Relaxed structures: P4/mmm TiAlN2(001) [rock salt (100)] on Cmce P(010)

10 cells of TiAlN2(001) on 6 of P(010), with [120] along [100]; the film is strained by +2.9% and +0.6% in the plane and −0.9% along its normal. The learned potential PET-MAD placed the film on the substrate, for up to three pairs of terminations. DFT then relaxed up to 6 Å on each side of the interface, with the rest of the substrate held and the rest of the film rigid, and the same atoms of each slab alone.

The interface (30 Al, 60 N, 120 P and 30 Ti atoms), relaxed in r2SCAN+rVV10:
240
Lattice="6.5743 0 0 0 13.451 0 0 0 50.4" pbc="T T F"
P 3.279 0.436 6.919
P 6.566 0.436 6.919
P 1.636 1.893 6.926
P 4.923 1.893 6.926
P 3.279 4.92 6.919
P 6.566 4.92 6.919
P 1.636 6.376 6.926
P 4.923 6.376 6.926
P 3.279 9.404 6.919
P 6.566 9.404 6.919
P 1.636 10.86 6.926
P 4.923 10.86 6.926
P 1.636 2.674 9.016
P 4.923 2.674 9.016
P 3.278 4.137 9.011
P 6.565 4.137 9.011
P 1.636 7.158 9.016
P 4.923 7.158 9.016
P 3.278 8.621 9.011
P 6.565 8.621 9.011
P 1.636 11.642 9.016
P 4.923 11.642 9.016
P 3.278 13.105 9.011
P 6.565 13.105 9.011
P 1.644 0.387 12.231
P 4.931 0.387 12.231
P 0 1.855 12.231
P 3.287 1.855 12.231
P 1.644 4.871 12.231
P 4.931 4.871 12.231
P 0 6.339 12.231
P 3.287 6.339 12.231
P 1.644 9.354 12.231
P 4.931 9.354 12.231
P 0 10.822 12.231
P 3.287 10.822 12.231
P 0 2.629 14.342
P 3.287 2.629 14.342
P 1.644 4.097 14.342
P 4.931 4.097 14.342
P 0 7.112 14.342
P 3.287 7.112 14.342
P 1.644 8.58 14.342
P 4.931 8.58 14.342
P 0 11.596 14.342
P 3.287 11.596 14.342
P 1.644 13.064 14.342
P 4.931 13.064 14.342
P 0 0.387 17.561
P 3.287 0.387 17.561
P 1.644 1.855 17.561
P 4.931 1.855 17.561
P 0 4.871 17.561
P 3.287 4.871 17.561
P 1.644 6.339 17.561
P 4.931 6.339 17.561
P 0 9.354 17.561
P 3.287 9.354 17.561
P 1.644 10.822 17.561
P 4.931 10.822 17.561
P 1.644 2.629 19.672
P 4.931 2.629 19.672
P 0 4.097 19.672
P 3.287 4.097 19.672
P 1.644 7.112 19.672
P 4.931 7.112 19.672
P 0 8.58 19.672
P 3.287 8.58 19.672
P 1.644 11.596 19.672
P 4.931 11.596 19.672
P 0 13.064 19.672
P 3.287 13.064 19.672
P 1.644 0.387 22.891
P 4.931 0.387 22.891
P 0 1.855 22.891
P 3.287 1.855 22.891
P 1.644 4.871 22.891
P 4.931 4.871 22.891
P 0 6.339 22.891
P 3.287 6.339 22.891
P 1.644 9.354 22.891
P 4.931 9.354 22.891
P 0 10.822 22.891
P 3.287 10.822 22.891
P 0 2.629 25.002
P 3.287 2.629 25.002
P 1.644 4.097 25.002
P 4.931 4.097 25.002
P 0 7.112 25.002
P 3.287 7.112 25.002
P 1.644 8.58 25.002
P 4.931 8.58 25.002
P 0 11.596 25.002
P 3.287 11.596 25.002
P 1.644 13.064 25.002
P 4.931 13.064 25.002
P 4.918 6.194 27.977
P 3.265 4.709 28.139
P 0.028 9.268 28.053
P 6.528 4.715 28.204
P 1.613 6.179 28.181
P 1.673 10.74 28.221
P 4.976 10.733 28.247
P 3.26 0.256 28.288
P 1.658 1.722 28.282
P 3.327 9.278 28.27
P 0.024 0.273 28.379
P 4.904 1.701 28.379
P 4.994 6.915 30.108
P 6.571 8.427 30.168
P 3.228 4.217 30.324
P 1.624 6.958 30.313
P 3.381 8.361 30.38
P 1.665 11.286 30.408
P 4.779 2.592 30.502
P 1.6 2.76 30.484
P 6.425 4.089 30.455
P 5.027 11.431 30.471
P 3.28 12.766 30.494
P 0.087 12.92 30.523
Ti 0.319 0.38 33.057
Ti 4.322 1.769 33.054
Ti 1.655 3.038 33.105
Ti 5.631 4.451 33.088
Ti 2.981 5.738 33.104
Ti 0.357 7.126 33.099
Ti 4.227 8.504 33.06
Ti 1.616 9.886 33.101
Ti 5.558 11.15 33.096
Ti 2.971 12.563 33.116
N 2.316 1.077 33.229
N 6.279 2.404 33.235
N 3.636 3.768 33.241
N 1.004 5.127 33.233
N 4.937 6.44 33.199
N 2.287 7.814 33.222
N 6.231 9.171 33.21
N 3.603 10.489 33.227
N 4.928 13.205 33.236
N 0.983 11.845 33.251
N 0.335 0.402 35.204
Al 2.311 1.08 35.187
N 4.287 1.758 35.202
Al 6.257 2.409 35.187
N 1.657 3.095 35.213
Al 3.637 3.75 35.188
N 5.606 4.437 35.197
Al 0.997 5.101 35.185
N 2.968 5.79 35.183
Al 4.934 6.466 35.164
N 0.322 7.146 35.186
Al 2.305 7.814 35.174
N 4.273 8.468 35.186
Al 6.234 9.152 35.171
N 1.639 9.827 35.189
Al 3.613 10.503 35.185
N 5.579 11.174 35.205
Al 0.978 11.857 35.197
N 2.963 12.515 35.215
Al 4.939 13.198 35.188
Ti 5.596 4.448 37.25
Ti 2.966 5.789 37.245
Ti 0.331 7.136 37.246
Ti 4.275 8.473 37.249
Ti 1.644 9.822 37.248
Ti 0.333 0.405 37.26
N 2.307 1.08 37.275
Ti 4.281 1.756 37.258
N 6.253 2.425 37.276
Ti 1.652 3.096 37.257
N 3.624 3.771 37.273
N 0.994 5.117 37.268
N 4.935 6.46 37.268
N 2.303 7.805 37.266
N 6.246 9.151 37.269
N 3.616 10.493 37.271
Ti 5.588 11.164 37.255
N 0.988 11.84 37.275
Ti 2.963 12.516 37.258
N 4.936 13.187 37.277
N 0.333 0.407 39.326
Al 2.305 1.08 39.326
N 4.278 1.752 39.326
Al 6.25 2.425 39.326
N 1.648 3.098 39.326
Al 3.62 3.77 39.326
N 5.593 4.443 39.326
Al 0.991 5.115 39.326
N 2.963 5.788 39.326
Al 4.935 6.46 39.326
N 0.333 7.133 39.326
Al 2.305 7.806 39.326
N 4.278 8.478 39.326
Al 6.25 9.151 39.326
N 1.648 9.823 39.326
Al 3.62 10.496 39.326
N 5.593 11.168 39.326
Al 0.991 11.841 39.326
N 2.963 12.513 39.326
Al 4.935 13.186 39.326
Ti 0.333 0.408 41.389
N 2.305 1.08 41.378
Ti 4.278 1.753 41.389
N 6.249 2.425 41.378
Ti 1.648 3.098 41.389
N 3.619 3.77 41.378
Ti 5.593 4.443 41.389
N 0.99 5.115 41.378
Ti 2.963 5.788 41.389
N 4.934 6.461 41.378
Ti 0.333 7.133 41.389
N 2.305 7.806 41.378
Ti 4.278 8.478 41.389
N 6.249 9.151 41.378
Ti 1.648 9.823 41.389
N 3.619 10.496 41.378
Ti 5.593 11.169 41.389
N 0.99 11.841 41.378
Ti 2.963 12.514 41.389
N 4.934 13.186 41.378
Al 2.308 1.082 43.431
Al 6.252 2.427 43.431
Al 3.622 3.772 43.431
Al 0.993 5.117 43.431
Al 4.937 6.463 43.431
Al 2.308 7.808 43.431
Al 6.252 9.153 43.431
Al 3.622 10.498 43.431
Al 0.993 11.843 43.431
Al 4.937 13.188 43.431
N 0.328 0.41 43.517
N 4.272 1.755 43.517
N 1.643 3.1 43.517
N 5.587 4.445 43.517
N 2.958 5.79 43.517
N 0.328 7.135 43.517
N 4.272 8.48 43.517
N 1.643 9.825 43.517
N 5.587 11.171 43.517
N 2.958 12.516 43.517

The strained slab of P4/mmm TiAlN2(001) [rock salt (100)] alone (30 Al, 60 N and 30 Ti atoms), relaxed in r2SCAN+rVV10:
120
Lattice="6.5743 0 0 0 13.451 0 0 0 24" pbc="T T F"
Ti 0.332 0.399 6.829
N 2.305 1.072 6.797
Ti 4.277 1.744 6.829
N 6.249 2.417 6.797
Ti 1.647 3.089 6.829
N 3.62 3.762 6.797
Ti 5.592 4.434 6.829
N 0.99 5.107 6.797
Ti 2.962 5.779 6.829
N 4.934 6.452 6.797
Ti 0.332 7.125 6.829
N 2.305 7.797 6.797
Ti 4.277 8.47 6.829
N 6.249 9.142 6.797
Ti 1.647 9.815 6.829
N 3.62 10.487 6.797
Ti 5.592 11.16 6.829
N 0.99 11.833 6.797
Ti 2.962 12.505 6.829
N 4.934 13.178 6.797
N 0.333 0.399 8.832
Al 2.305 1.072 8.843
N 4.277 1.744 8.832
Al 6.249 2.417 8.843
N 1.647 3.089 8.832
Al 3.62 3.762 8.843
N 5.592 4.434 8.832
Al 0.99 5.107 8.843
N 2.962 5.78 8.832
Al 4.935 6.452 8.843
N 0.333 7.125 8.832
Al 2.305 7.797 8.843
N 4.277 8.47 8.832
Al 6.249 9.142 8.843
N 1.647 9.815 8.832
Al 3.62 10.487 8.843
N 5.592 11.16 8.832
Al 0.99 11.832 8.843
N 2.962 12.505 8.832
Al 4.935 13.178 8.843
Ti 0.332 0.399 10.909
N 2.304 1.072 10.905
Ti 4.277 1.744 10.909
N 6.249 2.417 10.905
Ti 1.647 3.09 10.909
N 3.619 3.762 10.905
Ti 5.592 4.435 10.909
N 0.99 5.107 10.905
Ti 2.962 5.78 10.909
N 4.934 6.452 10.905
Ti 0.332 7.125 10.909
N 2.304 7.797 10.905
Ti 4.277 8.47 10.909
N 6.249 9.143 10.905
Ti 1.647 9.815 10.909
N 3.619 10.488 10.905
Ti 5.591 11.16 10.909
N 0.99 11.833 10.905
Ti 2.962 12.505 10.909
N 4.934 13.178 10.905
N 0.332 0.4 12.977
Al 2.304 1.072 12.977
N 4.277 1.745 12.977
Al 6.249 2.417 12.977
N 1.647 3.09 12.977
Al 3.619 3.762 12.977
N 5.591 4.435 12.977
Al 0.989 5.107 12.977
N 2.962 5.78 12.977
Al 4.934 6.452 12.977
N 0.332 7.125 12.977
Al 2.304 7.798 12.977
N 4.277 8.47 12.977
Al 6.249 9.143 12.977
N 1.647 9.815 12.977
Al 3.619 10.488 12.977
N 5.591 11.16 12.977
Al 0.989 11.833 12.977
N 2.962 12.505 12.977
Al 4.934 13.178 12.977
Ti 0.332 0.4 15.039
N 2.304 1.072 15.028
Ti 4.277 1.745 15.039
N 6.248 2.417 15.028
Ti 1.647 3.09 15.039
N 3.618 3.763 15.028
Ti 5.592 4.435 15.039
N 0.989 5.108 15.028
Ti 2.962 5.78 15.039
N 4.933 6.453 15.028
Ti 0.332 7.125 15.039
N 2.304 7.798 15.028
Ti 4.277 8.47 15.039
N 6.248 9.143 15.028
Ti 1.647 9.816 15.039
N 3.618 10.488 15.028
Ti 5.592 11.161 15.039
N 0.989 11.833 15.028
Ti 2.962 12.506 15.039
N 4.933 13.178 15.028
Al 2.306 1.074 17.081
Al 6.251 2.419 17.081
Al 3.621 3.764 17.081
Al 0.991 5.109 17.081
Al 4.936 6.455 17.081
Al 2.306 7.8 17.081
Al 6.251 9.145 17.081
Al 3.621 10.49 17.081
Al 0.991 11.835 17.081
Al 4.936 13.18 17.081
N 0.327 0.402 17.168
N 4.271 1.747 17.168
N 1.641 3.092 17.168
N 5.586 4.437 17.168
N 2.956 5.782 17.168
N 0.327 7.127 17.168
N 4.271 8.473 17.168
N 1.641 9.818 17.168
N 5.586 11.163 17.168
N 2.956 12.508 17.168

The interface (30 Al, 60 N, 120 P and 30 Ti atoms), relaxed in r2SCAN+rVV10:
240
Lattice="6.5743 0 0 0 13.451 0 0 0 50.4" pbc="T T F"
P 3.279 0.436 7.016
P 6.566 0.436 7.016
P 1.636 1.893 7.023
P 4.923 1.893 7.023
P 3.279 4.92 7.016
P 6.566 4.92 7.016
P 1.636 6.376 7.023
P 4.923 6.376 7.023
P 3.279 9.404 7.016
P 6.566 9.404 7.016
P 1.636 10.86 7.023
P 4.923 10.86 7.023
P 1.636 2.674 9.113
P 4.923 2.674 9.113
P 3.278 4.137 9.108
P 6.565 4.137 9.108
P 1.636 7.158 9.113
P 4.923 7.158 9.113
P 3.278 8.621 9.108
P 6.565 8.621 9.108
P 1.636 11.642 9.113
P 4.923 11.642 9.113
P 3.278 13.105 9.108
P 6.565 13.105 9.108
P 1.644 0.387 12.328
P 4.931 0.387 12.328
P 0 1.855 12.328
P 3.287 1.855 12.328
P 1.644 4.871 12.328
P 4.931 4.871 12.328
P 0 6.339 12.328
P 3.287 6.339 12.328
P 1.644 9.354 12.328
P 4.931 9.354 12.328
P 0 10.822 12.328
P 3.287 10.822 12.328
P 0 2.629 14.439
P 3.287 2.629 14.439
P 1.644 4.097 14.439
P 4.931 4.097 14.439
P 0 7.112 14.439
P 3.287 7.112 14.439
P 1.644 8.58 14.439
P 4.931 8.58 14.439
P 0 11.596 14.439
P 3.287 11.596 14.439
P 1.644 13.064 14.439
P 4.931 13.064 14.439
P 0 0.387 17.658
P 3.287 0.387 17.658
P 1.644 1.855 17.658
P 4.931 1.855 17.658
P 0 4.871 17.658
P 3.287 4.871 17.658
P 1.644 6.339 17.658
P 4.931 6.339 17.658
P 0 9.354 17.658
P 3.287 9.354 17.658
P 1.644 10.822 17.658
P 4.931 10.822 17.658
P 1.644 2.629 19.769
P 4.931 2.629 19.769
P 0 4.097 19.769
P 3.287 4.097 19.769
P 1.644 7.112 19.769
P 4.931 7.112 19.769
P 0 8.58 19.769
P 3.287 8.58 19.769
P 1.644 11.596 19.769
P 4.931 11.596 19.769
P 0 13.064 19.769
P 3.287 13.064 19.769
P 1.644 0.387 22.988
P 4.931 0.387 22.988
P 0 1.855 22.988
P 3.287 1.855 22.988
P 1.644 4.871 22.988
P 4.931 4.871 22.988
P 0 6.339 22.988
P 3.287 6.339 22.988
P 1.644 9.354 22.988
P 4.931 9.354 22.988
P 0 10.822 22.988
P 3.287 10.822 22.988
P 0 2.629 25.099
P 3.287 2.629 25.099
P 1.644 4.097 25.099
P 4.931 4.097 25.099
P 0 7.112 25.099
P 3.287 7.112 25.099
P 1.644 8.58 25.099
P 4.931 8.58 25.099
P 0 11.596 25.099
P 3.287 11.596 25.099
P 1.644 13.064 25.099
P 4.931 13.064 25.099
P 3.279 0.312 28.151
P 4.952 1.85 28.152
P 0.02 4.938 28.186
P 1.644 10.696 28.185
P 6.558 0.359 28.449
P 1.674 1.805 28.443
P 3.364 4.937 28.423
P 1.669 6.372 28.376
P 5.049 6.369 28.396
P 3.187 9.264 28.397
P 6.568 9.263 28.38
P 4.872 10.697 28.426
P 4.997 2.43 30.3
P 3.234 13.208 30.305
P 3.506 4.038 30.489
P 1.581 6.968 30.546
P 0.082 8.658 30.548
P 4.721 11.596 30.491
P 1.916 2.459 30.596
P 6.306 13.178 30.612
P 5.032 7.189 30.742
P 3.206 8.435 30.742
P 0.14 3.711 30.759
P 1.512 11.929 30.763
Al 5.473 0.446 33.209
Al 2.768 1.723 33.22
Al 0.141 3.193 33.162
Al 4.039 4.48 33.233
Al 5.408 7.095 33.23
Al 2.834 8.522 33.23
Al 4.203 11.136 33.23
Al 1.531 12.416 33.169
N 0.833 1.093 33.337
N 4.701 2.434 33.312
N 2.106 3.863 33.341
Al 1.474 5.857 33.282
Al 0.193 9.759 33.279
N 6.136 11.753 33.341
N 3.538 13.183 33.314
N 6.043 5.182 33.364
N 3.423 6.438 33.364
N 0.834 7.808 33.382
N 4.818 9.179 33.363
N 2.199 10.435 33.363
Ti 0.832 1.084 35.316
Ti 4.765 2.44 35.331
Ti 2.128 3.778 35.349
Ti 6.112 11.839 35.348
Ti 3.478 13.176 35.331
N 5.446 0.411 35.397
N 2.795 1.755 35.397
N 0.158 3.109 35.403
N 4.103 4.445 35.425
Ti 6.071 5.12 35.363
N 1.475 5.798 35.441
Ti 3.454 6.469 35.372
N 5.425 7.139 35.439
Ti 0.833 7.809 35.384
N 2.816 8.478 35.439
Ti 4.787 9.149 35.372
N 0.192 9.819 35.441
Ti 2.171 10.495 35.364
N 4.138 11.172 35.426
N 1.509 12.509 35.398
Al 5.44 0.416 37.446
Al 2.801 1.749 37.446
N 0.834 1.083 37.469
N 4.773 2.423 37.468
Al 0.171 3.095 37.452
N 2.14 3.77 37.475
Al 4.113 4.438 37.459
N 6.085 5.116 37.484
Al 1.485 5.787 37.465
N 3.459 6.46 37.487
Al 5.431 7.133 37.468
N 0.834 7.808 37.491
Al 2.811 8.483 37.468
N 4.782 9.157 37.487
Al 0.182 9.83 37.465
N 2.156 10.501 37.483
Al 4.128 11.179 37.46
N 6.102 11.848 37.475
Al 1.496 12.523 37.45
N 3.468 13.193 37.468
N 5.436 0.41 39.545
Ti 0.834 1.083 39.545
N 2.806 1.755 39.545
Ti 4.778 2.428 39.545
N 0.176 3.1 39.545
Ti 2.149 3.773 39.545
N 4.121 4.446 39.545
Ti 6.093 5.118 39.545
N 1.491 5.791 39.545
Ti 3.463 6.463 39.545
N 5.436 7.136 39.545
Ti 0.834 7.808 39.545
N 2.806 8.481 39.545
Ti 4.778 9.153 39.545
N 0.176 9.826 39.545
Ti 2.149 10.499 39.545
N 4.121 11.171 39.545
Ti 6.093 11.844 39.545
N 1.491 12.516 39.545
Ti 3.463 13.189 39.545
Al 5.436 0.411 41.603
N 0.832 1.083 41.603
Al 2.807 1.756 41.603
N 4.777 2.428 41.603
Al 0.177 3.101 41.603
N 2.147 3.773 41.603
Al 4.122 4.446 41.603
N 6.091 5.119 41.603
Al 1.492 5.791 41.603
N 3.462 6.464 41.603
Al 5.436 7.136 41.603
N 0.832 7.809 41.603
Al 2.807 8.481 41.603
N 4.777 9.154 41.603
Al 0.177 9.826 41.603
N 2.147 10.499 41.603
Al 4.122 11.171 41.603
N 6.091 11.844 41.603
Al 1.492 12.517 41.603
N 3.462 13.189 41.603
N 5.431 0.41 43.627
Ti 0.83 1.082 43.59
N 2.802 1.756 43.627
Ti 4.774 2.427 43.59
N 0.172 3.101 43.627
Ti 2.145 3.772 43.59
N 4.117 4.446 43.627
Ti 6.089 5.117 43.59
N 1.487 5.791 43.627
Ti 3.459 6.462 43.59
N 5.431 7.136 43.627
Ti 0.83 7.808 43.59
N 2.802 8.481 43.627
Ti 4.774 9.153 43.59
N 0.172 9.826 43.627
Ti 2.145 10.498 43.59
N 4.117 11.171 43.627
Ti 6.089 11.843 43.59
N 1.487 12.516 43.627
Ti 3.459 13.188 43.59

The strained slab of P4/mmm TiAlN2(001) [rock salt (100)] alone (30 Al, 60 N and 30 Ti atoms), relaxed in r2SCAN+rVV10:
120
Lattice="6.5743 0 0 0 13.451 0 0 0 24" pbc="T T F"
N 0.835 1.075 6.798
N 4.779 2.42 6.798
N 2.15 3.765 6.798
N 6.094 5.11 6.798
N 3.464 6.455 6.798
N 0.835 7.8 6.798
N 4.779 9.146 6.798
N 2.149 10.491 6.798
N 6.094 11.835 6.798
N 3.464 13.181 6.798
Al 5.437 0.402 6.912
Al 2.808 1.747 6.912
Al 0.178 3.092 6.912
Al 4.122 4.437 6.912
Al 1.493 5.782 6.912
Al 5.437 7.128 6.912
Al 2.808 8.473 6.912
Al 0.178 9.817 6.912
Al 4.122 11.163 6.912
Al 1.492 12.508 6.912
N 5.437 0.402 8.937
Ti 0.835 1.075 8.931
N 2.808 1.747 8.937
Ti 4.78 2.42 8.931
N 0.178 3.092 8.937
Ti 2.15 3.765 8.931
N 4.123 4.437 8.937
Ti 6.095 5.109 8.931
N 1.493 5.782 8.937
Ti 3.465 6.455 8.931
N 5.437 7.127 8.937
Ti 0.835 7.8 8.931
N 2.808 8.472 8.937
Ti 4.78 9.145 8.931
N 0.178 9.818 8.937
Ti 2.15 10.49 8.931
N 4.123 11.163 8.937
Ti 6.095 11.835 8.931
N 1.493 12.508 8.937
Ti 3.465 13.18 8.931
Al 5.438 0.402 11.007
N 0.836 1.074 11.014
Al 2.808 1.747 11.006
N 4.78 2.419 11.014
Al 0.178 3.092 11.007
N 2.151 3.764 11.014
Al 4.123 4.437 11.007
N 6.095 5.109 11.014
Al 1.493 5.782 11.007
N 3.465 6.454 11.014
Al 5.438 7.127 11.006
N 0.836 7.8 11.014
Al 2.808 8.472 11.007
N 4.78 9.145 11.014
Al 0.178 9.817 11.007
N 2.151 10.49 11.014
Al 4.123 11.162 11.007
N 6.095 11.835 11.014
Al 1.493 12.507 11.007
N 3.465 13.18 11.014
N 5.438 0.401 13.083
Ti 0.836 1.074 13.083
N 2.808 1.746 13.083
Ti 4.78 2.419 13.083
N 0.178 3.091 13.083
Ti 2.151 3.764 13.083
N 4.123 4.436 13.083
Ti 6.095 5.109 13.083
N 1.493 5.782 13.083
Ti 3.466 6.454 13.083
N 5.438 7.127 13.083
Ti 0.836 7.799 13.083
N 2.808 8.472 13.083
Ti 4.78 9.144 13.083
N 0.178 9.817 13.083
Ti 2.151 10.489 13.083
N 4.123 11.162 13.083
Ti 6.095 11.835 13.083
N 1.493 12.507 13.083
Ti 3.466 13.18 13.083
Al 5.439 0.401 15.141
N 0.834 1.074 15.141
Al 2.809 1.746 15.141
N 4.779 2.419 15.141
Al 0.179 3.092 15.141
N 2.149 3.764 15.141
Al 4.124 4.437 15.141
N 6.094 5.109 15.141
Al 1.494 5.782 15.141
N 3.464 6.454 15.141
Al 5.439 7.127 15.141
N 0.834 7.8 15.141
Al 2.809 8.472 15.141
N 4.779 9.145 15.141
Al 0.179 9.817 15.141
N 2.149 10.49 15.141
Al 4.124 11.162 15.141
N 6.094 11.835 15.141
Al 1.494 12.507 15.141
N 3.464 13.18 15.141
Ti 0.832 1.073 17.128
Ti 4.777 2.418 17.128
Ti 2.147 3.763 17.128
Ti 6.091 5.108 17.128
Ti 3.462 6.453 17.128
Ti 0.832 7.798 17.128
Ti 4.777 9.143 17.128
Ti 2.147 10.489 17.128
Ti 6.091 11.834 17.128
Ti 3.462 13.179 17.128
N 5.434 0.401 17.165
N 2.804 1.746 17.165
N 0.174 3.091 17.165
N 4.119 4.437 17.165
N 1.489 5.782 17.165
N 5.434 7.127 17.165
N 2.804 8.472 17.165
N 0.174 9.817 17.165
N 4.119 11.162 17.165
N 1.489 12.507 17.165
